Relaxed crystal structures

GaAlO2 (R-3m), relaxed in r2SCAN+rVV10:
{"group": "R-3m", "cell": {"a": 2.794, "c": 18.149}, "sites": [["Ga", "3a", 0, 0, 0], ["Al", "3b", 0, 0, 0.5], ["O", "6c", 0, 0, 0.1127]]}

Sc2GaAs (Cmcm), relaxed in r2SCAN+rVV10:
{"group": "Cmcm", "cell": {"a": 3.944, "b": 21.152, "c": 3.87}, "sites": [["Sc", "4c", 0, 0.0642, 0.25], ["Sc", "4c", 0, 0.3155, 0.25], ["Ga", "4c", 0, 0.4611, 0.25], ["As", "4c", 0, 0.188, 0.25]]}

BaPd2Ga (Pnma), relaxed in r2SCAN+rVV10:
{"group": "Pnma", "cell": {"a": 7.721, "b": 7.03, "c": 6.268}, "sites": [["Ba", "4c", 0.0186, 0.25, 0.8607], ["Pd", "8d", 0.1612, 0.0575, 0.406], ["Ga", "4c", 0.8686, 0.25, 0.3553]]}

NbZnGa2 (P4/mmm), relaxed in r2SCAN+rVV10:
{"group": "P4/mmm", "cell": {"a": 3.97, "c": 3.85}, "sites": [["Nb", "1a", 0, 0, 0], ["Ga", "2e", 0, 0.5, 0.5], ["Zn", "1c", 0.5, 0.5, 0]]}

PbSn2Ge (I-42d), relaxed in r2SCAN+rVV10:
{"group": "I-42d", "cell": {"a": 6.424, "c": 12.711}, "sites": [["Ge", "4a", 0, 0, 0], ["Sn", "8d", 0.2187, 0.25, 0.125], ["Pb", "4b", 0, 0, 0.5]]}
